Relaxed point defects in CdSnO3 (Pnma)

Each is one defect in a periodic cell, named by the atoms that it adds and removes. Nearby atoms may have rearranged, and its site needn't be the most stable one. Unless it was free, the lattice is the bulk crystal's, which may come from another functional.

O in place of one Sn atom (Cd16O49Sn15, charge +1, atomic moments summing to 0.9 μB), loosely relaxed in r2SCAN:
80
Lattice="0 0 10.9515 -5.6004 -7.9046 5.4757 5.6004 -7.9046 5.4757" pbc="T T T"
O 0.481 -2.184 3.443
O 1.679 -4.406 3.852
O -1.13 -4.46 4.378
Cd 0.281 -5.888 5.446
Sn -2.693 -7.844 5.465
Sn -2.779 -3.957 5.478
Cd -0.29 -1.914 5.513
O -3.097 -5.936 6.115
O 2.54 -5.917 6.139
O 0.955 -8.306 6.429
O 1.094 -3.408 6.541
O -4.547 -8.255 6.719
O 3.797 -8.438 7.031
O -1.73 -8.405 7.16
O -1.663 -3.534 7.165
O -0.262 -5.922 7.616
O -4.944 -7.884 8.001
Sn 0.015 -11.869 8.221
Cd -2.961 -9.978 8.177
Cd 2.585 -9.873 8.165
Sn -0.021 -7.905 8.177
Cd 3.357 -6.429 8.21
Sn 0.055 -3.939 8.235
Cd -2.473 -5.8 8.267
O 0.28 -9.867 8.8
O -3.922 -7.594 8.784
O 0.275 -1.957 8.893
O 1.778 -4.42 9.206
O 1.676 -12.341 9.313
O 1.659 -7.419 9.28
O -1.253 -7.385 9.81
O -1.116 -12.275 9.916
O 4.4 -7.376 9.95
O -1.111 -4.434 9.877
O 3.076 -9.873 10.361
O -2.533 -9.839 10.359
Cd 0.24 -5.946 10.824
Cd 0.216 -13.855 10.9
Sn 2.758 -3.972 10.932
Sn -2.797 -11.839 11.037
Cd -0.223 -9.969 10.98
Sn 2.755 -7.884 11.003
Sn -2.738 -7.945 11.091
Cd -0.393 -1.902 11.137
O -3.129 -5.975 11.514
O 2.429 -5.907 11.615
O -4.554 -8.288 11.942
O 1.012 -8.356 11.957
O 1.085 -3.408 12.006
O 1.191 -11.335 12.083
O -1.633 -11.175 12.575
O 3.894 -8.398 12.637
O -1.704 -3.527 12.619
O -1.777 -8.319 12.789
O -0.327 -13.649 13.007
O -0.312 -5.964 13.013
Cd 2.552 -9.923 13.589
Sn -0.012 -4.052 13.639
Sn -0.035 -11.795 13.71
Cd -3.074 -9.935 13.733
Sn 0.007 -7.901 13.697
Sn 5.586 -7.917 13.712
Cd -2.585 -5.931 13.754
Cd 3.095 -5.885 13.774
O 0.298 -9.846 14.324
O 1.699 -7.377 14.71
O 1.627 -12.444 14.793
O -3.96 -7.419 14.858
O -1.088 -7.345 15.339
O -1.067 -12.182 15.446
O 4.456 -7.442 15.358
O 3.004 -9.935 15.748
O -2.579 -9.833 15.907
Cd 0.189 -13.84 16.356
Sn 2.78 -11.878 16.413
Sn 2.722 -7.947 16.384
Cd -0.28 -9.969 16.502
O 1.135 -11.398 17.528
O -1.702 -11.468 18.112
O -0.265 -13.847 18.585

O in place of one Sn atom (Cd16O49Sn15, charge -1, atomic moments summing to 0.9 μB), loosely relaxed in r2SCAN:
80
Lattice="0 0 10.9515 -5.6004 -7.9046 5.4757 5.6004 -7.9046 5.4757" pbc="T T T"
O 0.142 -1.797 3.575
O 1.676 -4.271 3.759
O -1.075 -4.379 4.402
Cd 0.204 -5.908 5.495
Cd -0.308 -2.048 5.771
O -3.092 -5.913 6.032
O 2.472 -5.878 5.988
O 0.955 -8.241 6.421
O -4.413 -8.399 6.496
O 1.14 -3.512 6.598
O -1.683 -8.327 7.138
O 3.697 -8.311 7.051
O -1.651 -3.516 7.118
O -0.306 -5.93 7.688
Cd 2.545 -9.854 8.133
Cd -3.225 -9.62 8.121
Sn -0.003 -7.914 8.22
Cd 3.151 -6.106 8.154
Cd -2.647 -5.935 8.214
Sn 0.019 -3.961 8.283
O 0.294 -9.886 8.791
O 5.255 -8.384 8.76
O 0.237 -1.969 8.855
O 1.759 -12.263 9.191
O 1.791 -7.498 9.243
O 1.734 -4.504 9.297
O -3.773 -7.337 9.393
O -1.068 -12.388 9.897
O 4.731 -7.813 9.91
O -1.103 -4.434 9.914
O -0.93 -7.561 10.007
O -2.556 -9.864 10.283
O 3.049 -9.894 10.341
Sn 2.759 -11.87 10.922
Sn -2.78 -11.819 10.925
Cd 0.296 -5.908 10.85
Cd -0.273 -9.905 10.973
Sn 2.703 -7.979 10.997
Sn -2.733 -7.877 10.982
Cd -0.312 -1.81 11.14
Cd 0.155 -14.144 11.183
O 2.576 -5.991 11.543
O -3 -5.867 11.615
O 1.114 -3.466 12.032
O 1.158 -11.3 12.058
O -4.447 -8.404 12.059
O 1.066 -8.427 12.052
O -1.668 -11.222 12.558
O 3.924 -8.422 12.567
O -1.606 -3.365 12.599
O -1.728 -8.337 12.682
O -0.276 -5.954 13.022
O -0.355 -13.676 13.2
Cd 2.529 -9.953 13.6
Cd -3.115 -9.865 13.613
Sn -0.011 -4.045 13.637
Sn -0.042 -11.785 13.7
Sn -0.026 -7.906 13.703
Cd -2.571 -5.966 13.774
Cd 3.094 -5.837 13.761
O 0.26 -9.841 14.352
O 1.711 -12.245 14.749
O -3.943 -7.424 14.746
O 1.676 -7.358 14.67
O 4.419 -7.397 15.274
O -1.157 -7.34 15.324
O -1.035 -12.29 15.471
O -2.476 -9.903 15.769
O 3.051 -9.868 15.757
Cd 0.41 -13.886 16.129
Sn 2.702 -7.896 16.337
Sn -2.775 -11.858 16.443
Sn 2.821 -11.823 16.431
Sn -2.802 -7.928 16.39
Cd -0.284 -9.93 16.539
O 1.171 -11.307 17.529
O -1.723 -11.36 18.152
O -0.257 -13.832 18.415
Sn -0.003 -15.771 19.143
Sn 0.008 -11.889 19.151

O in place of one Sn atom (Cd16O49Sn15, charge -3, atomic moments summing to 0.9 μB), loosely relaxed in r2SCAN:
80
Lattice="0 0 10.9515 -5.6004 -7.9046 5.4757 5.6004 -7.9046 5.4757" pbc="T T T"
O 0.3 -2.149 3.262
O 1.685 -4.55 3.881
O -1.189 -4.547 4.375
Cd -0.145 -1.626 5.26
Sn -2.705 -7.868 5.458
Cd 0.271 -5.891 5.493
Sn -2.782 -3.935 5.506
Sn 2.77 -3.949 5.538
O -3.07 -5.919 6.048
O 2.532 -5.908 6.148
O -5.409 -8.11 6.189
O 0.976 -8.257 6.457
O 0.993 -3.476 6.478
O -4.185 -8.258 6.855
O 3.717 -8.355 7.111
O -1.68 -8.388 7.176
O -1.767 -3.598 7.246
O -0.374 -5.942 7.672
Cd 2.626 -9.89 8.21
Sn 0.012 -7.894 8.241
Cd -2.763 -5.988 8.233
Sn -0.009 -3.961 8.208
Cd -3.162 -9.77 8.267
Cd 3.432 -6.385 8.269
O 0.312 -9.876 8.802
O 0.227 -1.976 8.872
O 1.726 -4.424 9.235
O 1.645 -12.32 9.327
O 1.706 -7.454 9.295
O -3.806 -7.45 9.454
O -1.103 -12.247 9.926
O -1.098 -4.386 9.938
O -0.958 -7.55 10.03
O 4.439 -7.498 10.042
O -2.533 -9.883 10.413
O 3.092 -9.903 10.388
Cd 0.294 -5.887 10.862
Sn 2.801 -3.967 10.946
Cd 0.197 -13.768 10.963
Cd -0.257 -9.901 10.974
Sn -2.728 -7.875 11.037
Sn 2.78 -7.906 11.02
Cd -0.379 -2.225 11.051
O 2.489 -5.922 11.611
O -3.053 -5.897 11.66
O 1.098 -8.411 12.043
O 1.093 -3.575 11.975
O 1.152 -11.285 12.065
O -4.429 -8.404 12.145
O -1.707 -11.22 12.622
O -1.692 -3.52 12.626
O 3.882 -8.409 12.693
O -1.733 -8.303 12.75
O -0.198 -13.628 13.098
O -0.257 -5.947 13.056
Cd 2.525 -9.92 13.623
Sn -0.05 -11.773 13.714
Cd -3.138 -9.863 13.655
Sn 0.009 -7.892 13.696
Sn 5.569 -7.891 13.719
Sn 0.025 -4.024 13.72
Cd -2.558 -5.909 13.82
Cd 3.089 -5.907 13.77
O 0.249 -9.841 14.352
O 1.681 -7.44 14.725
O 1.66 -12.303 14.81
O -3.945 -7.436 14.832
O 4.358 -7.279 15.251
O -1.07 -7.388 15.368
O -1.037 -12.209 15.49
O -2.553 -9.851 15.839
O 3.007 -9.894 15.8
Cd 0.317 -13.966 16.149
Sn 2.742 -7.899 16.391
Sn 2.759 -11.875 16.457
Cd -0.283 -9.914 16.539
O 1.14 -11.303 17.563
O -1.757 -11.361 18.167
O -0.238 -13.821 18.486
Sn -0.017 -11.859 19.159

Cd in place of one O atom (Cd17O47Sn16, charge +2), loosely relaxed in r2SCAN:
80
Lattice="0 0 10.9515 -5.6004 -7.9046 5.4757 5.6004 -7.9046 5.4757" pbc="T T T"
O 0.254 -1.989 3.322
O 1.759 -4.37 3.753
O -1.08 -4.439 4.415
Cd 0.233 -5.962 5.441
Cd -0.247 -1.943 5.514
O -3.068 -5.917 6.063
O 2.481 -5.927 6.062
O -4.597 -8.324 6.479
O 0.986 -8.323 6.485
O 1.153 -3.412 6.526
O -1.621 -3.424 7.117
O -1.803 -8.369 7.224
O 3.695 -8.371 7.182
O -0.244 -5.888 7.632
Cd 2.47 -9.966 8.146
Cd -2.41 -5.3 8.094
Sn 0.018 -11.877 8.227
Cd -3.059 -10.263 8.195
Sn 5.365 -7.961 8.151
Sn -0.026 -7.896 8.219
Sn 0.102 -3.894 8.199
Cd 2.992 -5.959 8.251
Cd -3.3 -7.61 8.643
O 0.238 -9.867 8.823
O 0.335 -1.944 8.818
O 1.74 -12.266 9.241
O 1.784 -4.353 9.225
O 1.597 -7.369 9.335
O -1.041 -12.276 9.945
O -1.221 -7.397 9.87
O 4.433 -7.415 9.883
O -1.068 -4.351 9.876
O 3.075 -9.86 10.318
O -2.525 -9.847 10.38
Cd 0.246 -13.885 10.902
Sn 2.816 -11.818 10.898
Cd 0.23 -5.937 10.875
Sn -2.779 -11.875 10.971
Cd -0.22 -9.996 11.017
Sn 2.747 -7.907 10.962
Sn -2.793 -3.964 10.99
Sn 2.82 -3.998 10.954
Cd -0.268 -2.037 10.984
Sn -2.735 -7.919 11.205
O -3.057 -5.927 11.642
O 2.485 -5.939 11.57
O -4.588 -8.248 11.947
O 1.037 -8.399 12.001
O 1.141 -3.495 12.024
O 1.219 -11.399 12.118
O -1.631 -11.363 12.597
O 3.885 -8.361 12.622
O -1.634 -3.428 12.585
O -1.734 -8.421 12.815
O -0.354 -13.842 13.068
O -0.295 -5.959 13.069
Cd 2.53 -9.836 13.604
Sn -0.008 -11.889 13.718
Cd -3.005 -10.003 13.73
Sn 0.009 -7.927 13.727
Sn 5.575 -7.899 13.71
Cd 3.063 -5.962 13.744
Sn -0.01 -3.997 13.675
Cd -2.517 -5.94 13.839
O 0.298 -9.911 14.319
O 1.676 -7.414 14.737
O -3.952 -7.389 14.776
O 1.624 -12.474 14.865
O -1.076 -12.322 15.404
O 4.441 -7.453 15.373
O -1.131 -7.432 15.38
O 3.041 -9.902 15.795
O -2.508 -9.894 15.887
Cd 0.239 -13.885 16.412
Sn -2.829 -7.926 16.404
Sn 2.73 -7.928 16.397
Cd -0.254 -9.947 16.49
O 1.155 -11.358 17.544
O -1.62 -11.439 18.059
O -0.298 -13.832 18.592

Cd in place of one O atom (Cd17O47Sn16, charge +4), loosely relaxed in r2SCAN:
80
Lattice="0 0 10.9515 -5.6004 -7.9046 5.4757 5.6004 -7.9046 5.4757" pbc="T T T"
Sn -0.003 -3.942 2.73
O 0.287 -1.977 3.329
O 1.653 -4.421 3.835
O -1.232 -4.47 4.475
Cd 0.635 -5.929 5.205
Cd -0.155 -1.893 5.493
O 2.685 -5.927 6.099
Cd -1.781 -5.93 6.202
O -4.531 -8.357 6.488
O 1.084 -8.373 6.529
O 1.079 -3.483 6.528
O 3.95 -8.38 7.114
O -1.864 -8.036 7.134
O -1.867 -3.823 7.135
O -0.097 -5.929 7.565
Cd 2.492 -9.792 8.022
Cd -3.056 -9.835 8.185
Sn 0.025 -7.902 8.235
Sn 0.024 -3.954 8.236
Cd 3.071 -5.93 8.296
O 0.26 -9.87 8.847
Cd -2.548 -5.927 8.761
O 0.262 -1.985 8.848
O -3.939 -7.514 9.34
O 1.674 -7.397 9.316
O 1.668 -4.47 9.318
O 1.602 -12.435 9.384
O -1.186 -12.348 9.793
O -1.126 -7.419 9.883
O 4.48 -7.361 9.853
O -1.126 -4.437 9.884
O 3.17 -9.71 10.164
O -2.524 -9.873 10.358
Cd 0.165 -13.83 10.832
Sn 2.672 -11.474 10.791
Cd 0.279 -5.928 10.912
Sn -2.769 -11.834 10.956
Cd -0.293 -9.822 11.04
Sn -2.796 -7.925 11.011
Sn 2.818 -7.837 10.963
Sn 2.816 -4.023 10.963
Cd -0.293 -2.033 11.041
O -3.072 -5.927 11.534
O 2.542 -5.929 11.664
O 1.067 -11.403 11.964
O 1.145 -8.397 12.031
O 1.141 -3.461 12.029
O -4.435 -8.401 12.108
O 3.965 -8.564 12.537
O -1.654 -11.384 12.594
O -1.7 -8.37 12.676
O -1.708 -3.491 12.685
O -0.099 -13.834 13.013
O -0.289 -5.93 13.122
Cd -3.109 -9.964 13.491
Sn -0.006 -15.796 13.689
Sn -0.008 -11.87 13.69
Cd 2.543 -9.924 13.66
Sn -0.002 -7.915 13.681
Sn 5.563 -7.915 13.677
Cd -2.57 -5.927 13.733
Cd 3.08 -5.929 13.822
O 0.284 -9.877 14.283
O 1.662 -12.245 14.812
O 1.656 -7.437 14.788
O -3.988 -7.335 14.854
O -1.122 -12.404 15.328
O 4.418 -7.412 15.271
O -1.225 -7.398 15.432
O -2.439 -10.056 15.634
O 3.077 -9.889 15.834
Sn -2.928 -8.288 16.268
Cd 0.261 -13.833 16.365
Cd -0.156 -9.959 16.446
Sn 2.834 -7.925 16.431
Sn 2.804 -11.834 16.487
O 1.163 -11.359 17.582
O -1.635 -11.192 18.01
O -0.282 -13.833 18.525
Sn -0.039 -11.845 19.151

Cd in place of one O atom (Cd17O47Sn16, charge +3, atomic moments summing to 0.7 μB), loosely relaxed in r2SCAN:
80
Lattice="0 0 10.9515 -5.6004 -7.9046 5.4757 5.6004 -7.9046 5.4757" pbc="T T T"
Sn 0 -3.943 2.739
O 0.292 -1.975 3.341
O 1.663 -4.437 3.836
O -1.184 -4.442 4.462
Cd 0.567 -5.931 5.239
Cd -0.181 -1.923 5.509
O 2.65 -5.927 6.102
Cd -1.933 -5.93 6.225
O -4.521 -8.394 6.503
O 1.11 -8.376 6.537
O 1.106 -3.48 6.537
O 3.944 -8.365 7.124
O -1.787 -8.204 7.135
O -1.789 -3.647 7.138
O -0.18 -5.928 7.54
Cd 2.493 -9.795 8.027
Cd -3.05 -9.857 8.177
Sn 0.01 -7.912 8.221
Sn 0.009 -3.943 8.222
Cd 3.078 -5.929 8.29
O 0.264 -9.877 8.849
Cd -2.549 -5.926 8.757
O 0.267 -1.979 8.85
O 1.658 -7.389 9.305
O 1.652 -4.475 9.307
O 1.617 -12.411 9.352
O -3.947 -7.501 9.35
O -1.161 -12.354 9.813
O 4.471 -7.364 9.844
O -1.13 -7.42 9.883
O -1.131 -4.435 9.884
O 3.14 -9.726 10.178
O -2.52 -9.883 10.355
Cd 0.237 -13.831 10.831
Sn 2.693 -11.518 10.813
Cd 0.266 -5.928 10.911
Sn -2.765 -11.848 10.954
Cd -0.29 -9.826 11.037
Sn -2.799 -7.933 11.008
Sn 2.808 -7.839 10.952
Sn 2.807 -4.018 10.952
Cd -0.289 -2.033 11.038
O -3.063 -5.927 11.539
O 2.532 -5.928 11.646
O 1.077 -11.37 11.979
O 1.137 -8.383 12.029
O 1.135 -3.474 12.03
O -4.446 -8.407 12.09
O 3.956 -8.507 12.542
O -1.661 -11.4 12.605
O -1.69 -8.389 12.659
O -1.696 -3.473 12.67
O -0.105 -13.834 13.013
O -0.296 -5.93 13.115
Cd -3.107 -9.959 13.499
Sn 0.001 -15.799 13.686
Sn -0.001 -11.866 13.687
Cd 2.549 -9.899 13.654
Sn 0.001 -7.915 13.689
Sn 5.569 -7.913 13.674
Cd -2.561 -5.925 13.743
Cd 3.083 -5.929 13.808
O 0.29 -9.88 14.293
O 1.652 -12.259 14.825
O -3.973 -7.359 14.816
O 1.668 -7.424 14.786
O -1.132 -12.402 15.318
O 4.446 -7.408 15.292
O -1.175 -7.426 15.418
O -2.465 -10.038 15.651
O 3.082 -9.879 15.832
Sn -2.908 -8.245 16.287
Cd 0.26 -13.833 16.358
Sn 2.839 -7.912 16.429
Sn 2.8 -11.826 16.486
Cd -0.182 -9.93 16.46
O 1.153 -11.351 17.568
O -1.644 -11.25 18.016
O -0.277 -13.834 18.522
Sn -0.034 -11.847 19.15

Cd in place of one Sn atom (Cd17O48Sn15, charge -2), loosely relaxed in r2SCAN:
80
Lattice="0 0 10.9515 -5.6004 -7.9046 5.4757 5.6004 -7.9046 5.4757" pbc="T T T"
O 0.339 -2.141 3.401
O 1.684 -4.546 3.844
O -1.157 -4.504 4.38
Cd 0.261 -5.932 5.435
Sn 2.801 -3.953 5.476
Cd -0.244 -1.923 5.502
O -3.09 -5.921 6.07
O 2.519 -5.922 6.102
O -4.427 -8.432 6.412
O 1 -8.301 6.461
O 1.096 -3.478 6.53
O 3.784 -8.435 7.061
O -1.668 -3.493 7.138
O -1.698 -8.344 7.157
O -0.301 -5.925 7.624
Cd -3.136 -9.765 8.136
Cd 2.57 -9.89 8.171
Sn -0.002 -7.905 8.214
Cd 5.599 -7.905 8.215
Sn 0.015 -3.951 8.218
Sn 0 0 8.213
Cd 3.135 -6.043 8.292
Cd -2.574 -5.921 8.255
O 0.299 -9.884 8.804
O 0.272 -1.982 8.858
O 1.73 -4.455 9.245
O 1.669 -12.315 9.288
O 1.694 -7.463 9.272
O -3.787 -7.376 9.366
O -1.094 -12.334 9.899
O -1.123 -4.453 9.865
O -1.002 -7.508 9.966
O 4.419 -7.368 10.011
O -2.52 -9.888 10.325
O 3.09 -9.886 10.356
Cd 0.243 -13.893 10.929
Cd 0.271 -5.902 10.881
Sn 2.799 -11.856 10.951
Cd -0.262 -9.876 10.992
Sn -2.756 -7.896 10.977
Sn 2.783 -7.897 10.988
Sn -2.801 -3.953 10.951
Sn 2.8 -3.952 10.953
Cd -0.308 -1.938 11.086
O -3.053 -5.906 11.605
O 2.481 -5.912 11.598
O 1.157 -11.303 12.048
O -4.466 -8.4 12.046
O 1.107 -8.39 12.028
O 1.071 -3.536 11.963
O -1.684 -11.263 12.585
O -1.682 -3.509 12.622
O -1.696 -8.356 12.653
O 3.895 -8.388 12.668
O -0.34 -13.668 13.029
O -0.266 -5.95 13.065
Cd -3.088 -9.864 13.617
Cd 2.529 -9.916 13.603
Sn -0.027 -11.808 13.685
Sn -0.001 -7.904 13.689
Sn 0.026 -4.002 13.693
Cd -2.529 -5.892 13.774
Cd 3.088 -5.946 13.763
O 0.265 -9.858 14.313
O 1.694 -7.453 14.726
O -3.894 -7.421 14.708
O 1.683 -12.3 14.756
O 4.464 -7.409 15.33
O -1.069 -12.267 15.419
O -1.108 -7.419 15.351
O -2.483 -9.896 15.782
O 3.052 -9.903 15.773
Cd 0.308 -13.871 16.291
Sn -2.785 -7.913 16.391
Sn 2.754 -7.913 16.401
Cd -0.272 -9.909 16.498
O 1.124 -11.355 17.515
O -1.73 -11.354 18.135
O -0.272 -13.827 18.52
Sn -0.015 -11.858 19.161

Sn in place of one O atom (Cd16O47Sn17, charge +2), loosely relaxed in r2SCAN:
80
Lattice="0 0 10.9515 -5.6004 -7.9046 5.4757 5.6004 -7.9046 5.4757" pbc="T T T"
O 0.203 -2.044 3.343
O 1.742 -4.403 3.759
O -1.082 -4.46 4.399
Cd 0.238 -5.954 5.457
Sn 2.818 -4.005 5.495
Cd -0.254 -1.98 5.533
O -3.073 -5.905 5.832
O 2.515 -5.954 6.084
O 1.011 -8.343 6.491
O 1.165 -3.438 6.54
O -4.446 -8.287 6.612
O -1.586 -3.354 7.065
O -1.783 -8.386 7.233
O 3.753 -8.423 7.168
O -0.178 -5.894 7.64
Cd -2.5 -5.041 8.041
Cd 2.46 -9.971 8.135
Sn -0.02 -11.858 8.235
Cd -3.117 -10.212 8.242
Sn 5.354 -8.029 8.23
Sn 0.02 -7.888 8.217
Sn 0.108 -3.912 8.209
Cd 3.028 -5.931 8.284
Sn -3.161 -7.379 8.461
O 0.237 -9.859 8.827
O 0.332 -1.954 8.819
O 1.721 -12.237 9.195
O 1.627 -7.362 9.339
O 1.766 -4.354 9.255
O -1.207 -7.538 9.9
O 4.458 -7.42 9.94
O -1.071 -4.327 9.889
O -1.045 -12.302 9.956
O 3.067 -9.844 10.306
O -2.539 -9.909 10.405
Sn 2.809 -11.807 10.839
Cd 0.195 -5.95 10.842
Cd 0.266 -13.867 10.938
Cd -0.224 -9.993 11.018
Sn 2.748 -7.9 10.982
Sn -2.802 -3.961 10.999
Sn 2.789 -3.98 10.98
Cd -0.262 -1.986 10.991
Sn -2.763 -7.998 11.201
O -3.086 -5.98 11.545
O 2.448 -5.929 11.58
O -4.618 -8.272 11.925
O 1.045 -8.411 12.001
O 1.102 -3.456 12.027
O 1.226 -11.431 12.123
O -1.639 -11.409 12.603
O -1.686 -3.501 12.62
O 3.862 -8.338 12.657
O -1.731 -8.447 12.798
O -0.317 -5.978 13.041
O -0.284 -13.886 13.144
Cd 2.51 -9.813 13.634
Sn -0.032 -11.877 13.733
Cd -3.01 -10.017 13.725
Sn 0.008 -7.923 13.712
Sn 5.574 -7.909 13.705
Cd 3.058 -5.965 13.738
Sn -0.023 -4.028 13.669
Cd -2.552 -5.915 13.782
O 0.267 -9.893 14.296
O -3.907 -7.454 14.686
O 1.707 -7.442 14.726
O 1.526 -12.289 14.957
O -1.152 -12.354 15.385
O -1.066 -7.459 15.39
O 4.527 -7.507 15.443
O 3.057 -9.896 15.818
O -2.496 -9.891 15.885
Sn -2.795 -7.913 16.324
Cd 0.207 -13.819 16.444
Sn 2.754 -7.927 16.405
Cd -0.231 -9.952 16.47
O 1.122 -11.378 17.551
O -1.67 -11.412 18.091
O -0.316 -13.832 18.614

Sn in place of one O atom (Cd16O47Sn17, charge +4), loosely relaxed in r2SCAN:
80
Lattice="0 0 10.9515 -5.6004 -7.9046 5.4757 5.6004 -7.9046 5.4757" pbc="T T T"
Sn 0.003 -3.949 2.738
O 0.273 -2 3.353
O 1.679 -4.419 3.825
O -1.207 -4.507 4.558
Cd 0.676 -5.929 5.187
Cd -0.187 -1.922 5.522
O 2.699 -5.926 6.105
Sn -1.832 -5.938 6.183
O -4.513 -8.433 6.536
O 1.115 -8.363 6.534
O 1.112 -3.491 6.532
O 3.956 -8.394 7.12
O -1.77 -8.183 7.104
O -1.771 -3.656 7.104
O -0.23 -5.926 7.432
Cd 2.49 -9.805 8.015
Cd -3.053 -9.852 8.186
Sn 0.009 -7.941 8.224
Sn 5.586 -7.906 8.222
Sn 0.008 -3.912 8.222
Cd 3.09 -5.93 8.299
Cd -2.625 -5.924 8.775
O 0.267 -9.886 8.855
O 0.273 -1.969 8.856
O -3.947 -7.548 9.339
O 1.641 -7.373 9.291
O 1.638 -4.489 9.291
O 1.615 -12.408 9.369
O -1.16 -12.35 9.812
O 4.459 -7.355 9.843
O -1.145 -7.4 9.854
O -1.145 -4.451 9.855
O 3.155 -9.704 10.156
O -2.504 -9.871 10.361
Cd 0.213 -13.829 10.839
Sn 2.652 -11.46 10.808
Sn 2.796 -7.833 10.95
Cd 0.251 -5.927 10.923
Sn 2.796 -4.025 10.948
Sn -2.746 -11.833 10.958
Cd -0.293 -9.821 11.042
Sn -2.799 -7.932 11.009
Cd -0.293 -2.041 11.042
O -3.088 -5.926 11.502
O 2.521 -5.928 11.646
O 1.082 -11.341 12.007
O 1.109 -8.362 12.008
O 1.107 -3.499 12.009
O -4.45 -8.406 12.09
O 3.94 -8.505 12.547
O -1.647 -11.369 12.598
O -1.719 -8.33 12.7
O -1.727 -3.535 12.713
O -0.09 -13.835 13.024
O -0.307 -5.931 13.154
Cd -3.111 -9.951 13.486
Sn -0.015 -11.856 13.698
Cd 2.547 -9.906 13.666
Sn 0.004 -7.909 13.687
Sn 5.564 -7.913 13.674
Cd -2.597 -5.924 13.708
Cd 3.099 -5.93 13.798
O 0.272 -9.856 14.304
O 1.654 -12.208 14.812
O -3.978 -7.358 14.831
O 1.682 -7.441 14.778
O -1.14 -12.411 15.318
O 4.448 -7.411 15.293
O -1.202 -7.364 15.51
O -2.448 -10.062 15.627
O 3.097 -9.89 15.842
Sn -2.954 -8.307 16.276
Cd 0.235 -13.835 16.37
Sn 2.856 -7.927 16.434
Sn 2.799 -11.827 16.487
Cd -0.185 -9.933 16.472
O 1.151 -11.349 17.571
O -1.658 -11.25 18.019
O -0.266 -13.832 18.532
Sn -0.038 -11.846 19.15

Sn in place of one O atom (Cd16O47Sn17, charge +6), loosely relaxed in r2SCAN:
80
Lattice="0 0 10.9515 -5.6004 -7.9046 5.4757 5.6004 -7.9046 5.4757" pbc="T T T"
Cd 1.851 -2.746 2.936
O -0.144 -2.031 3.369
O 1.537 -4.637 3.934
O -1.261 -4.506 4.366
Cd 0.146 -5.986 5.272
Sn -2.785 -7.828 5.477
Sn 2.76 -4.162 5.607
Cd -0.311 -1.929 5.596
O -3.088 -5.908 6.093
O 2.488 -6.085 6.263
O 1.199 -3.309 6.549
O 1.582 -8.694 6.744
O 4.345 -8.561 6.729
O -1.101 -8.174 6.762
O -1.662 -3.451 7.099
O -3.692 -8.322 7.503
O -0.149 -5.775 7.484
Sn 0.549 -7.568 7.957
Sn -0.044 -11.792 8.225
Cd 2.755 -9.928 8.204
Sn 5.538 -7.967 8.168
Cd -2.458 -5.69 8.176
Sn 0.035 -3.835 8.177
Sn -1.851 -9.014 8.41
Cd 3.19 -5.732 8.415
O 0.295 -1.877 8.798
O 0.056 -9.583 8.854
O 1.63 -12.144 9.28
O 1.682 -4.273 9.318
O -1.57 -7.324 9.533
O 1.698 -7.129 9.456
O 4.531 -7.393 9.831
O -1.139 -4.406 9.815
O -1.129 -12.054 9.984
O -2.71 -9.673 10.152
O 2.97 -9.805 10.354
Cd 0.286 -5.835 10.803
Cd 0.184 -13.732 10.868
Cd -0.319 -2.19 10.887
Sn 2.763 -11.803 10.955
Sn 2.829 -7.839 11.002
Cd -0.194 -9.981 11.104
Sn -2.767 -7.822 11.17
O -3.109 -5.913 11.628
O 2.62 -5.83 11.621
O -4.579 -8.19 11.933
O 1.132 -8.353 12.02
O 0.962 -3.602 12.03
O 1.142 -11.415 12.104
O -1.613 -8.658 12.526
O -1.836 -3.542 12.534
O 3.925 -8.358 12.611
O -1.704 -11.529 12.685
O -0.394 -6.065 12.898
O -0.183 -13.917 13.076
Cd 2.516 -9.854 13.53
Sn -0.315 -4.197 13.606
Sn 0.02 -11.896 13.734
Cd -3.011 -9.981 13.722
Sn -0.032 -7.955 13.65
Cd 2.941 -6.051 13.776
Cd -2.768 -5.925 13.84
O 0.256 -9.917 14.28
O 1.58 -12.591 14.833
O 1.499 -7.455 14.913
O -4.131 -7.334 14.977
O -1.324 -7.354 15.114
O 4.338 -7.208 15.219
O -1.152 -12.236 15.418
O 3.008 -9.941 15.675
O -2.636 -9.789 15.939
Sn 2.886 -7.969 16.348
Sn 2.698 -11.866 16.364
Cd -0.13 -9.856 16.413
Cd 0.145 -13.759 16.477
Sn -2.823 -11.766 16.487
O 0.963 -11.449 17.446
O -1.789 -10.995 18.284
O -0.353 -13.728 18.62
Sn -0.04 -15.736 19.172
